Relaxed structures from a DFT study of an adatom of O on free-standing monolayer 2H-MoTe2

They can include metastable forms and reference structures, such as a clean host or a free molecule. Learned potentials proposed many of the starting structures, and made any amorphous part.

A slab (Mo36OTe72, charge -2), relaxed in HSE06:
109
Lattice="21.0747 0 0 -10.5374 18.2512 0 0 0 20" pbc="T T F"
Te 6.905 14.118 7.392
Te 7.035 2.038 7.534
Te 10.548 2.034 7.538
Te 17.577 2.019 7.49
Te 0.022 2.061 7.477
Te 1.754 5.096 7.517
Te 5.272 5.087 7.538
Te 12.297 5.078 7.533
Te 15.808 5.069 7.528
Te -3.519 8.106 7.529
Te -0.018 8.109 7.53
Te 7.021 8.133 7.532
Te 10.533 8.146 7.543
Te -1.764 11.142 7.547
Te 1.722 11.14 7.522
Te 5.206 11.122 7.516
Te 12.29 11.18 7.524
Te -6.968 14.188 7.513
Te -3.492 14.187 7.531
Te -0.009 14.184 7.531
Te 1.752 17.228 7.521
Te 5.261 17.207 7.497
Te -8.704 17.258 7.501
Te 14.074 2.009 7.573
Te 3.512 2.058 7.568
Te -1.757 5.048 7.573
Te 8.787 5.088 7.556
Te 3.489 8.111 7.55
Te 14.045 8.117 7.552
Te -5.271 11.155 7.551
Te 8.744 11.22 7.592
Te 3.493 14.183 7.581
Te 10.583 14.277 7.607
Te -5.242 17.236 7.555
Te -1.742 17.238 7.556
Te 8.84 17.134 7.687
Mo 3.536 0.007 9.327
Mo 7.045 0.021 9.329
Mo 10.567 0.008 9.326
Mo 17.465 0.042 9.295
Mo 0.195 0.13 9.318
Mo 8.789 3.04 9.326
Mo 19.332 2.967 9.316
Mo 1.711 3.106 9.32
Mo 5.299 3.07 9.325
Mo 12.29 3.056 9.323
Mo 15.869 3.053 9.318
Mo 0.022 6.099 9.323
Mo 3.499 6.079 9.324
Mo 7.016 6.113 9.325
Mo 10.557 6.108 9.325
Mo 14.053 6.069 9.325
Mo 17.537 6.093 9.323
Mo -5.256 9.119 9.327
Mo -1.769 9.106 9.326
Mo 1.716 9.132 9.326
Mo 5.253 9.122 9.325
Mo 8.762 9.135 9.324
Mo 12.292 9.155 9.326
Mo 3.467 12.105 9.325
Mo -7.028 12.179 9.327
Mo -3.506 12.171 9.328
Mo -0.004 12.161 9.327
Mo 6.862 12.215 9.322
Mo 10.589 12.202 9.325
Mo 8.54 14.882 9.317
Mo -5.229 15.178 9.329
Mo -1.747 15.19 9.328
Mo 1.708 15.223 9.325
Mo 5.317 15.196 9.318
Mo -8.605 15.29 9.326
Mo 3.516 18.181 9.319
Te 8.847 17.125 10.781
Te 10.577 14.277 11.045
Te 7.034 2.041 11.12
Te 10.551 2.035 11.113
Te 14.078 2.008 11.068
Te 17.582 1.993 11.131
Te 3.508 2.062 11.08
Te -1.758 5.04 11.07
Te 1.753 5.092 11.129
Te 5.271 5.088 11.112
Te 8.787 5.088 11.095
Te 12.298 5.076 11.116
Te 15.81 5.061 11.117
Te -3.518 8.103 11.122
Te -0.018 8.106 11.121
Te 3.49 8.111 11.1
Te 7.021 8.134 11.118
Te 10.532 8.146 11.108
Te 14.045 8.115 11.1
Te -1.763 11.141 11.107
Te 1.724 11.14 11.13
Te 5.209 11.124 11.133
Te -5.272 11.154 11.104
Te 8.741 11.22 11.055
Te 12.287 11.18 11.13
Te -6.972 14.19 11.143
Te -3.491 14.187 11.126
Te -0.006 14.184 11.123
Te 3.499 14.187 11.064
Te -5.244 17.236 11.102
Te -1.739 17.239 11.1
Te 1.761 17.23 11.127
Te 5.286 17.216 11.126
Te -8.717 17.259 11.149
Te 0.022 2.057 11.158
Te 6.912 14.124 11.246
O 8.784 17.205 12.608

A slab (Mo36OTe72, charge -2), relaxed in HSE06:
109
Lattice="21.0747 0 0 -10.5374 18.2512 0 0 0 20" pbc="T T F"
Te 6.904 14.115 7.392
Te 7.034 2.035 7.532
Te 10.547 2.031 7.536
Te 17.576 2.016 7.49
Te 0.022 2.06 7.476
Te 1.754 5.094 7.516
Te 5.272 5.085 7.536
Te 12.297 5.075 7.533
Te 15.807 5.067 7.528
Te -3.52 8.104 7.53
Te -0.019 8.107 7.53
Te 3.49 8.109 7.548
Te 7.022 8.13 7.532
Te 10.534 8.143 7.544
Te -1.765 11.14 7.546
Te 1.721 11.137 7.522
Te 5.207 11.119 7.516
Te 12.289 11.178 7.526
Te -6.97 14.185 7.513
Te -3.493 14.184 7.531
Te -0.01 14.18 7.529
Te 1.751 17.225 7.519
Te 5.26 17.204 7.496
Te -8.705 17.254 7.501
Te 14.074 2.007 7.571
Te 3.511 2.055 7.567
Te -1.758 5.045 7.573
Te 8.787 5.085 7.554
Te 14.045 8.115 7.553
Te -5.273 11.152 7.553
Te 8.744 11.217 7.592
Te 3.492 14.179 7.578
Te 10.582 14.274 7.608
Te -5.243 17.232 7.554
Te -1.743 17.235 7.553
Te 8.842 17.134 7.687
Mo 3.536 0.004 9.326
Mo 7.044 0.018 9.326
Mo 10.566 0.004 9.323
Mo 17.465 0.039 9.294
Mo 0.196 0.129 9.317
Mo 8.788 3.037 9.324
Mo 15.867 3.05 9.317
Mo 19.332 2.965 9.316
Mo 1.71 3.103 9.319
Mo 5.298 3.067 9.323
Mo 12.291 3.053 9.321
Mo 0.021 6.096 9.323
Mo 3.499 6.077 9.323
Mo 7.017 6.11 9.324
Mo 10.556 6.105 9.325
Mo 14.052 6.067 9.325
Mo 17.537 6.09 9.324
Mo -5.257 9.117 9.328
Mo -1.77 9.104 9.326
Mo 1.717 9.129 9.325
Mo 5.253 9.117 9.324
Mo 8.763 9.132 9.325
Mo 12.292 9.153 9.328
Mo 3.466 12.104 9.323
Mo -7.029 12.177 9.329
Mo -3.506 12.168 9.328
Mo -0.005 12.158 9.326
Mo 6.864 12.211 9.322
Mo 10.587 12.199 9.327
Mo 8.539 14.883 9.317
Mo -5.23 15.175 9.328
Mo -1.748 15.187 9.326
Mo 1.708 15.219 9.322
Mo 5.314 15.192 9.317
Mo -8.606 15.287 9.326
Mo 3.515 18.179 9.316
Te 8.848 17.124 10.781
Te 10.575 14.276 11.046
Te 7.033 2.037 11.117
Te 10.55 2.031 11.11
Te 14.077 2.005 11.067
Te 17.581 1.99 11.129
Te 3.508 2.059 11.078
Te -1.758 5.038 11.07
Te 1.753 5.09 11.127
Te 5.271 5.084 11.11
Te 8.787 5.084 11.094
Te 12.297 5.072 11.115
Te 15.809 5.058 11.117
Te -3.518 8.1 11.123
Te -0.018 8.104 11.12
Te 3.49 8.107 11.1
Te 7.021 8.13 11.117
Te 10.531 8.142 11.109
Te 14.045 8.112 11.102
Te -1.763 11.139 11.107
Te 1.724 11.137 11.128
Te 5.208 11.121 11.131
Te -5.272 11.151 11.105
Te 8.741 11.217 11.058
Te 12.287 11.178 11.131
Te -6.973 14.188 11.143
Te -3.492 14.185 11.125
Te -0.006 14.181 11.121
Te 3.497 14.183 11.064
Te -5.245 17.234 11.101
Te -1.74 17.236 11.098
Te 1.76 17.227 11.124
Te 5.284 17.212 11.123
Te -8.717 17.256 11.149
Te 0.022 2.055 11.158
Te 6.91 14.122 11.245
O 8.786 17.205 12.608

A slab (Mo36OTe72, charge +2), relaxed in r2SCAN+rVV10:
109
Lattice="21.2375 0 0 -10.6187 18.3922 0 0 0 20" pbc="T T F"
Te 7.036 2.036 8.145
Te 14.133 2.047 8.055
Te 17.685 2.047 8.105
Te 10.595 2.052 8.061
Te -1.774 5.122 8.083
Te 5.292 5.089 8.138
Te 8.82 5.113 8.097
Te 12.357 5.123 8.058
Te 15.909 5.125 8.055
Te 3.549 8.147 8.127
Te -3.539 8.183 8.056
Te 0.019 8.157 8.099
Te 7.07 8.176 8.117
Te 10.598 8.193 8.098
Te 14.136 8.185 8.061
Te -5.301 11.231 8.07
Te -1.75 11.227 8.07
Te 1.79 11.225 8.094
Te 5.337 11.244 8.128
Te 8.858 11.263 8.142
Te 12.37 11.275 8.141
Te -7.048 14.294 8.108
Te -3.547 14.307 8.14
Te 0.018 14.29 8.071
Te 3.562 14.295 8.1
Te -5.284 17.346 8.109
Te -1.757 17.361 8.066
Te 1.759 17.361 8.056
Te 5.291 17.363 8.084
Te -0.016 2.016 8.209
Te 3.518 1.996 8.192
Te 1.766 5.05 8.175
Te 7.122 14.333 8.171
Te 10.647 14.346 8.192
Te 8.862 17.39 8.213
Te -8.876 17.384 8.567
Mo 10.622 0.005 9.859
Mo 17.618 0 9.922
Mo 8.849 3.061 9.889
Mo 12.369 3.078 9.853
Mo 15.888 3.087 9.859
Mo 19.426 3.128 9.921
Mo -0.025 6.129 9.917
Mo 3.539 6.111 9.942
Mo 7.069 6.133 9.917
Mo 10.605 6.136 9.88
Mo 14.133 6.137 9.853
Mo 17.681 6.152 9.858
Mo -1.768 9.187 9.872
Mo 1.777 9.192 9.903
Mo 5.31 9.195 9.922
Mo 8.837 9.2 9.917
Mo 12.391 9.196 9.89
Mo 15.923 9.184 9.86
Mo -3.52 12.214 9.879
Mo -7.026 12.252 9.904
Mo 0.01 12.252 9.878
Mo 3.544 12.253 9.904
Mo 7.095 12.274 9.944
Mo -1.723 15.332 9.88
Mo 1.777 15.326 9.873
Mo 5.299 15.346 9.918
Mo -3.499 18.339 9.903
Mo 3.507 18.39 9.859
Mo 3.798 0.018 10.047
Mo 1.757 3.033 10.019
Mo 5.265 3.068 9.961
Mo 10.601 12.297 9.962
Mo 12.502 15.088 10.049
Mo -5.328 15.334 9.953
Mo 8.861 15.34 10.019
Mo 20.988 0.143 10.17
Te 7.1 2.031 11.69
Te 10.628 2.045 11.668
Te 14.124 2.055 11.651
Te 17.619 2.086 11.685
Te 1.746 5.139 11.748
Te 5.316 5.117 11.745
Te 8.856 5.105 11.692
Te 12.379 5.11 11.662
Te 15.898 5.129 11.652
Te -1.83 5.171 11.707
Te -3.549 8.178 11.665
Te -0.01 8.187 11.694
Te 3.535 8.177 11.719
Te 7.076 8.173 11.721
Te 10.623 8.166 11.691
Te 14.16 8.16 11.668
Te -5.268 11.183 11.686
Te -1.749 11.219 11.681
Te 1.768 11.238 11.696
Te 5.303 11.24 11.719
Te 8.845 11.227 11.743
Te 12.407 11.221 11.695
Te -3.481 14.268 11.668
Te 0.025 14.292 11.68
Te 3.521 14.304 11.694
Te -1.7 17.357 11.69
Te 1.757 17.373 11.666
Te 5.22 17.388 11.708
Te 3.542 2.037 11.83
Te -0.136 2.235 11.835
Te -6.936 14.134 11.831
Te 7.035 14.306 11.754
Te 10.623 14.305 11.832
Te -5.09 17.329 11.829
Te 8.614 17.388 11.832
O -9.903 17.966 11.842
Te -8.244 17.021 11.945

A slab (Mo36OTe72, charge +2), relaxed in rev-vdW-DF2:
109
Lattice="21.2289 0 0 -10.6145 18.3848 0 0 0 20" pbc="T T F"
Te 10.593 2.054 7.939
Te 14.128 2.056 7.924
Te 17.656 2.063 7.918
Te -1.774 5.113 7.945
Te 12.355 5.123 7.931
Te 15.898 5.122 7.924
Te -3.541 8.173 7.931
Te 14.132 8.184 7.939
Te -5.303 11.227 7.94
Te -1.761 11.229 7.945
Te 0.01 14.296 7.945
Te -1.76 17.364 7.94
Te 1.766 17.365 7.931
Te 5.299 17.365 7.945
Te -0.017 2.005 8.043
Te 7.053 2.044 7.98
Te 1.768 5.071 7.993
Te 5.29 5.072 8.009
Te 8.823 5.113 7.962
Te 3.547 8.149 7.986
Te 0.011 8.158 7.96
Te 7.076 8.171 7.986
Te 10.598 8.187 7.961
Te 1.784 11.226 7.959
Te 5.33 11.238 7.986
Te 8.867 11.267 8.009
Te 12.371 11.254 7.98
Te -7.082 14.309 8.019
Te -3.538 14.299 7.975
Te 3.555 14.297 7.959
Te 7.107 14.318 7.993
Te -8.867 17.376 8.006
Te -5.319 17.364 8.019
Te 8.87 17.397 8.043
Te 3.499 1.976 8.07
Te 10.653 14.366 8.069
Mo 14.135 0.016 9.743
Mo 12.366 3.079 9.742
Mo 15.895 3.08 9.737
Mo 14.131 6.136 9.742
Mo 17.668 6.136 9.744
Mo 10.616 0.006 9.75
Mo 17.635 0.056 9.77
Mo 5.293 3.017 9.828
Mo 1.742 3.054 9.847
Mo 8.837 3.068 9.774
Mo 19.383 3.085 9.77
Mo -0.009 6.117 9.779
Mo 3.523 6.108 9.81
Mo 7.073 6.12 9.798
Mo 10.601 6.136 9.765
Mo -1.773 9.184 9.755
Mo 1.77 9.187 9.778
Mo 5.311 9.19 9.795
Mo 8.851 9.199 9.798
Mo 12.376 9.197 9.774
Mo 15.917 9.188 9.75
Mo -7.053 12.226 9.785
Mo -3.536 12.237 9.764
Mo 0.004 12.254 9.76
Mo 3.543 12.258 9.778
Mo 7.086 12.28 9.809
Mo 10.648 12.293 9.828
Mo -5.306 15.32 9.809
Mo -1.751 15.329 9.764
Mo 1.774 15.328 9.755
Mo 5.313 15.334 9.779
Mo 8.841 15.349 9.846
Mo -3.5 18.38 9.785
Mo -8.732 15.449 9.876
Mo -7.131 18.222 9.876
Mo -10.598 18.376 9.916
Te 3.495 1.983 11.637
Te 7.106 2.04 11.615
Te 10.623 2.048 11.567
Te -0.103 2.143 11.617
Te 14.128 2.06 11.553
Te 17.621 2.083 11.591
Te -1.811 5.136 11.576
Te 1.745 5.121 11.633
Te 5.303 5.091 11.617
Te 8.852 5.107 11.596
Te 12.375 5.112 11.565
Te 15.894 5.119 11.553
Te -3.546 8.164 11.564
Te -0.01 8.172 11.581
Te 3.532 8.172 11.604
Te 7.077 8.17 11.608
Te 10.618 8.166 11.595
Te 14.152 8.161 11.567
Te -5.273 11.19 11.59
Te -1.756 11.221 11.572
Te 1.768 11.236 11.584
Te 5.304 11.24 11.604
Te 8.857 11.247 11.616
Te 12.4 11.211 11.615
Te -6.974 14.181 11.637
Te -3.489 14.271 11.583
Te 0.019 14.295 11.572
Te 3.533 14.308 11.581
Te 7.052 14.313 11.632
Te 10.644 14.367 11.636
Te -5.153 17.334 11.637
Te -1.712 17.356 11.59
Te 1.771 17.373 11.563
Te 5.261 17.385 11.576
Te 8.707 17.402 11.616
O -9.943 17.998 11.923
Te -8.275 17.034 12.082

A slab (Mo36OTe72, charge +1, net moment 1 μB), relaxed in rev-vdW-DF2:
109
Lattice="21.2289 0 0 -10.6145 18.3848 0 0 0 20" pbc="T T F"
Te 14.129 2.049 8.039
Te 10.591 2.052 8.047
Te 15.903 5.123 8.04
Te 14.131 8.187 8.048
Te 1.761 17.355 8.05
Te 7.036 2.038 8.134
Te 17.679 2.047 8.096
Te -1.775 5.127 8.063
Te 5.29 5.089 8.118
Te 8.819 5.114 8.078
Te 12.355 5.123 8.052
Te 3.544 8.149 8.105
Te -3.537 8.182 8.05
Te 0.016 8.157 8.08
Te 7.07 8.175 8.109
Te 10.595 8.191 8.079
Te -5.297 11.228 8.051
Te -1.753 11.229 8.056
Te 1.787 11.224 8.086
Te 5.329 11.24 8.106
Te 8.851 11.259 8.119
Te 12.366 11.273 8.136
Te -7.054 14.291 8.1
Te -3.55 14.305 8.131
Te 0.013 14.288 8.056
Te 3.558 14.291 8.08
Te -5.29 17.346 8.099
Te -1.758 17.357 8.051
Te 5.287 17.356 8.064
Te -0.019 2.019 8.185
Te 3.518 1.998 8.167
Te 1.767 5.05 8.166
Te 7.124 14.328 8.168
Te 10.642 14.338 8.17
Te 8.854 17.389 8.184
Te -8.881 17.382 8.544
Mo 10.614 0.007 9.861
Mo 14.128 0.006 9.859
Mo -1.805 3.141 9.916
Mo 8.851 3.069 9.888
Mo 12.364 3.07 9.854
Mo 15.878 3.089 9.859
Mo -0.03 6.134 9.913
Mo 3.545 6.122 9.938
Mo 7.065 6.123 9.914
Mo 10.596 6.139 9.879
Mo 14.136 6.142 9.854
Mo 17.672 6.146 9.859
Mo -1.762 9.191 9.873
Mo 1.772 9.183 9.901
Mo 5.299 9.197 9.918
Mo 8.844 9.205 9.915
Mo 12.38 9.185 9.89
Mo 15.914 9.188 9.862
Mo -7.01 12.246 9.904
Mo -3.524 12.21 9.882
Mo 0.004 12.254 9.879
Mo 3.547 12.257 9.902
Mo 7.085 12.252 9.939
Mo -1.722 15.331 9.881
Mo 1.773 15.314 9.873
Mo 5.287 15.342 9.914
Mo -3.498 18.332 9.903
Mo 6.992 18.375 9.917
Mo 3.777 0.03 10.045
Mo 1.76 3.018 10.013
Mo 5.26 3.072 9.957
Mo 10.582 12.293 9.959
Mo 12.477 15.097 10.046
Mo -5.331 15.334 9.955
Mo 8.879 15.352 10.015
Mo 20.987 0.138 10.149
Te 7.098 2.036 11.698
Te 10.622 2.045 11.683
Te 14.121 2.056 11.669
Te 17.618 2.084 11.687
Te 1.748 5.135 11.746
Te 8.852 5.107 11.708
Te 12.376 5.111 11.669
Te 15.893 5.126 11.669
Te -1.826 5.173 11.723
Te -3.547 8.176 11.674
Te -0.01 8.184 11.71
Te 3.532 8.178 11.733
Te 7.074 8.172 11.722
Te 10.617 8.165 11.709
Te 14.153 8.162 11.684
Te -5.265 11.18 11.708
Te -1.75 11.22 11.697
Te 1.767 11.235 11.702
Te 5.297 11.235 11.734
Te 12.4 11.22 11.7
Te -3.484 14.267 11.681
Te 0.022 14.289 11.697
Te 3.52 14.3 11.711
Te 7.04 14.302 11.748
Te -1.702 17.354 11.707
Te 1.76 17.367 11.674
Te 5.221 17.378 11.723
Te 3.543 2.046 11.844
Te -0.13 2.226 11.834
Te 5.313 5.118 11.757
Te 8.837 11.224 11.759
Te -6.944 14.135 11.839
Te 10.614 14.294 11.845
Te -5.099 17.331 11.838
Te 8.621 17.384 11.837
O -9.937 17.997 11.904
Te -8.261 17.026 11.961

A slab (Mo36OTe72), relaxed in rev-vdW-DF2:
109
Lattice="21.2289 0 0 -10.6145 18.3848 0 0 0 20" pbc="T T F"
Te 3.534 2.042 7.43
Te 7.077 2.043 7.411
Te 10.613 2.043 7.413
Te 14.156 2.041 7.433
Te 0.007 2.069 7.374
Te 17.682 2.07 7.374
Te -1.77 5.103 7.435
Te 1.771 5.115 7.408
Te 5.307 5.107 7.411
Te 8.845 5.106 7.422
Te 12.383 5.106 7.412
Te 15.918 5.115 7.409
Te -3.537 8.171 7.414
Te -0.001 8.172 7.413
Te 3.535 8.17 7.423
Te 7.075 8.168 7.409
Te 10.615 8.167 7.409
Te 14.155 8.169 7.423
Te -5.304 11.233 7.41
Te -1.769 11.234 7.424
Te 1.766 11.234 7.412
Te 5.3 11.226 7.404
Te 8.845 11.236 7.426
Te 12.39 11.225 7.402
Te -7.079 14.3 7.428
Te -3.536 14.297 7.411
Te -0.002 14.298 7.412
Te 3.54 14.301 7.431
Te 7.056 14.277 7.37
Te 10.633 14.277 7.368
Te -8.819 17.358 7.371
Te -5.297 17.363 7.405
Te -1.769 17.362 7.424
Te 1.759 17.363 7.407
Te 5.279 17.358 7.372
Te 8.845 17.362 7.475
Mo 7.07 0.004 9.225
Mo 10.62 0.004 9.227
Mo 0.102 0.058 9.196
Mo 17.588 0.059 9.196
Mo 19.459 3.024 9.217
Mo 1.742 3.079 9.22
Mo 5.317 3.07 9.224
Mo 8.845 3.056 9.226
Mo 12.373 3.069 9.226
Mo 15.948 3.079 9.222
Mo 0.015 6.134 9.227
Mo 3.538 6.12 9.226
Mo 7.069 6.131 9.224
Mo 10.621 6.131 9.225
Mo 14.152 6.12 9.227
Mo 17.675 6.134 9.227
Mo -5.299 9.197 9.227
Mo -1.769 9.184 9.228
Mo 1.76 9.197 9.227
Mo 5.313 9.194 9.223
Mo 8.845 9.179 9.22
Mo 12.377 9.194 9.223
Mo 3.54 12.24 9.223
Mo 14.15 12.239 9.22
Mo -3.545 12.26 9.226
Mo 0.006 12.261 9.227
Mo 7.049 12.269 9.215
Mo 10.641 12.269 9.214
Mo 8.846 15.199 9.193
Mo -5.294 15.33 9.222
Mo -1.77 15.311 9.226
Mo 1.755 15.331 9.225
Mo 5.341 15.339 9.213
Mo 12.349 15.339 9.211
Mo -7.076 18.354 9.217
Mo 3.537 18.354 9.22
Te 8.845 17.36 10.787
Te 3.532 2.038 11.011
Te 7.075 2.043 11.039
Te 10.614 2.043 11.041
Te 14.158 2.038 11.014
Te -1.769 5.093 11.014
Te 1.771 5.108 11.042
Te 5.307 5.106 11.039
Te 8.845 5.107 11.029
Te 12.382 5.106 11.04
Te 15.919 5.108 11.044
Te -3.538 8.171 11.042
Te -0.001 8.17 11.042
Te 3.538 8.171 11.029
Te 7.077 8.171 11.037
Te 10.613 8.171 11.037
Te 14.152 8.171 11.029
Te -5.309 11.237 11.039
Te -1.77 11.236 11.03
Te 1.769 11.236 11.04
Te 5.306 11.232 11.038
Te 8.845 11.241 11.007
Te 12.384 11.232 11.037
Te -7.088 14.305 11.008
Te -3.541 14.299 11.039
Te 0 14.299 11.041
Te 3.55 14.305 11.011
Te 7.074 14.29 11.048
Te 10.618 14.289 11.047
Te -8.838 17.362 11.048
Te -5.305 17.363 11.039
Te -1.77 17.363 11.029
Te 1.766 17.363 11.042
Te 0.005 2.047 11.052
Te 17.686 2.046 11.053
Te 5.3 17.363 11.051
O 8.85 17.363 12.632

A slab (Mo36OTe72, charge -1, net moment 1 μB), relaxed in rev-vdW-DF2:
109
Lattice="21.2289 0 0 -10.6145 18.3848 0 0 0 20" pbc="T T F"
Te 3.536 2.041 7.425
Te 7.079 2.042 7.407
Te 10.615 2.043 7.406
Te 14.158 2.04 7.426
Te 0.01 2.069 7.373
Te 17.684 2.069 7.371
Te -1.768 5.102 7.428
Te 1.774 5.115 7.405
Te 5.309 5.107 7.408
Te 8.847 5.106 7.417
Te 12.384 5.106 7.406
Te 15.92 5.115 7.405
Te -3.535 8.172 7.407
Te 0.001 8.172 7.408
Te 3.538 8.171 7.417
Te 7.077 8.17 7.408
Te 10.616 8.169 7.407
Te 14.156 8.171 7.417
Te -5.303 11.233 7.407
Te -1.767 11.234 7.419
Te 1.769 11.234 7.408
Te 5.302 11.227 7.405
Te 8.846 11.238 7.425
Te 12.391 11.227 7.405
Te -7.077 14.3 7.425
Te -3.534 14.297 7.407
Te 0.001 14.297 7.407
Te 3.543 14.3 7.427
Te 7.059 14.278 7.373
Te 10.634 14.279 7.372
Te -8.817 17.357 7.372
Te -5.296 17.361 7.405
Te -1.767 17.361 7.417
Te 1.761 17.361 7.405
Te 5.281 17.356 7.37
Te 8.845 17.364 7.484
Mo 7.076 0.004 9.218
Mo 10.619 0.005 9.218
Mo 0.109 0.062 9.195
Mo 17.58 0.063 9.196
Mo 19.46 3.027 9.211
Mo 1.748 3.078 9.214
Mo 5.318 3.068 9.217
Mo 8.847 3.056 9.218
Mo 12.376 3.068 9.216
Mo 15.948 3.077 9.213
Mo 0.013 6.135 9.218
Mo 3.542 6.124 9.219
Mo 7.072 6.131 9.218
Mo 10.623 6.131 9.218
Mo 14.151 6.122 9.218
Mo 17.681 6.135 9.218
Mo -5.297 9.195 9.219
Mo -1.768 9.184 9.22
Mo 1.764 9.195 9.22
Mo 5.313 9.191 9.219
Mo 8.847 9.181 9.217
Mo 12.38 9.191 9.218
Mo 3.539 12.242 9.218
Mo 14.156 12.242 9.217
Mo -3.543 12.259 9.219
Mo 0.008 12.26 9.22
Mo 7.054 12.269 9.213
Mo 10.638 12.269 9.213
Mo 8.846 15.196 9.195
Mo -5.293 15.325 9.217
Mo -1.766 15.311 9.219
Mo 1.758 15.326 9.218
Mo 5.34 15.339 9.211
Mo 12.356 15.336 9.21
Mo -7.075 18.358 9.213
Mo 3.54 18.356 9.213
Te 8.845 17.364 10.781
Te 3.534 2.039 11.005
Te 7.078 2.043 11.028
Te 10.617 2.043 11.029
Te 14.159 2.039 11.004
Te 0.007 2.052 11.044
Te 17.687 2.052 11.046
Te -1.768 5.095 11.005
Te 1.773 5.11 11.03
Te 5.309 5.105 11.029
Te 8.847 5.106 11.019
Te 12.384 5.105 11.029
Te 15.921 5.109 11.03
Te -3.536 8.17 11.031
Te 0.001 8.17 11.031
Te 3.539 8.171 11.022
Te 7.079 8.17 11.029
Te 10.615 8.17 11.028
Te 14.155 8.17 11.02
Te -5.305 11.234 11.03
Te -1.767 11.234 11.02
Te 1.77 11.235 11.031
Te 5.307 11.231 11.03
Te 8.847 11.24 11.004
Te 12.387 11.231 11.028
Te -7.083 14.303 11.004
Te -3.536 14.298 11.03
Te 0.002 14.298 11.031
Te 3.549 14.305 11.005
Te 7.072 14.289 11.044
Te 10.622 14.289 11.043
Te -8.832 17.361 11.043
Te -5.302 17.362 11.028
Te -1.767 17.362 11.02
Te 1.767 17.363 11.029
Te 5.297 17.362 11.046
O 8.84 17.366 12.63

A slab (Mo36OTe72, charge -2, net moment 2 μB), relaxed in rev-vdW-DF2:
109
Lattice="21.2289 0 0 -10.6145 18.3848 0 0 0 20" pbc="T T F"
Te 10.567 2.052 8.069
Te 14.113 2.057 8.056
Te 17.663 2.059 8.124
Te -1.78 5.141 8.081
Te 5.269 5.065 8.149
Te 8.796 5.109 8.111
Te 12.337 5.134 8.083
Te 15.89 5.134 8.056
Te 3.548 8.147 8.125
Te -3.532 8.188 8.068
Te 0.02 8.164 8.087
Te 7.071 8.174 8.144
Te 10.588 8.213 8.111
Te 14.121 8.208 8.069
Te -5.274 11.225 8.06
Te -1.734 11.225 8.056
Te 1.797 11.219 8.097
Te 5.333 11.239 8.125
Te 8.862 11.289 8.149
Te -6.999 14.28 8.078
Te 0.026 14.274 8.056
Te 3.554 14.285 8.087
Te -5.252 17.307 8.079
Te -1.744 17.34 8.06
Te 1.757 17.35 8.069
Te 5.272 17.356 8.081
Te -0.051 2.046 8.191
Te 7.003 2.005 8.184
Te 1.757 5.076 8.166
Te 12.379 11.318 8.184
Te -3.523 14.291 8.165
Te 7.097 14.325 8.166
Te 8.816 17.406 8.191
Te 3.451 1.956 8.264
Te 10.646 14.419 8.264
Te -8.883 17.385 8.646
Mo 10.612 0.001 9.874
Mo 14.115 0.013 9.87
Mo 8.833 3.063 9.913
Mo 12.345 3.068 9.87
Mo 15.853 3.104 9.871
Mo -1.821 3.166 9.934
Mo 7.045 6.115 9.942
Mo -0.026 6.16 9.924
Mo 10.574 6.152 9.903
Mo 14.13 6.16 9.87
Mo 17.661 6.154 9.87
Mo -5.31 9.194 9.874
Mo -1.746 9.205 9.88
Mo 1.773 9.185 9.912
Mo 5.294 9.2 9.936
Mo 8.841 9.226 9.942
Mo 12.379 9.204 9.913
Mo -3.492 12.178 9.893
Mo 0.013 12.249 9.886
Mo -6.941 12.266 9.927
Mo 3.547 12.257 9.912
Mo -1.678 15.32 9.893
Mo 1.77 15.295 9.88
Mo 5.266 15.327 9.924
Mo -3.479 18.263 9.927
Mo 6.962 18.379 9.934
Mo 1.651 3.099 10.033
Mo 5.232 3.065 9.993
Mo 3.531 6.129 9.959
Mo 7.072 12.262 9.959
Mo 10.576 12.321 9.993
Mo -5.307 15.321 9.979
Mo 8.756 15.406 10.033
Mo -8.602 15.043 10.075
Mo -6.715 18.313 10.075
Mo 20.895 0.192 10.158
Te 7.068 1.996 11.707
Te 10.606 2.04 11.697
Te 14.108 2.061 11.679
Te 17.603 2.093 11.69
Te 8.832 5.1 11.727
Te 12.364 5.118 11.675
Te 15.884 5.137 11.679
Te -1.833 5.193 11.729
Te -3.538 8.182 11.676
Te -0.008 8.195 11.721
Te 3.529 8.183 11.746
Te 7.069 8.175 11.736
Te 10.613 8.186 11.727
Te 14.151 8.18 11.697
Te -5.233 11.171 11.729
Te -1.727 11.215 11.713
Te 1.774 11.233 11.707
Te 5.293 11.237 11.746
Te 12.42 11.266 11.707
Te -3.448 14.247 11.677
Te 0.039 14.273 11.713
Te 3.513 14.295 11.721
Te -1.676 17.331 11.729
Te 1.759 17.357 11.676
Te 5.2 17.375 11.729
Te 3.455 2.004 11.808
Te 5.287 5.102 11.783
Te 1.731 5.169 11.779
Te 8.839 11.255 11.783
Te 7.004 14.301 11.779
Te 10.607 14.391 11.808
O -9.934 17.991 11.822
Te -0.165 2.253 11.873
Te -6.875 14.115 11.913
Te -8.252 17.021 11.944
Te -5.047 17.281 11.913
Te 8.58 17.401 11.874
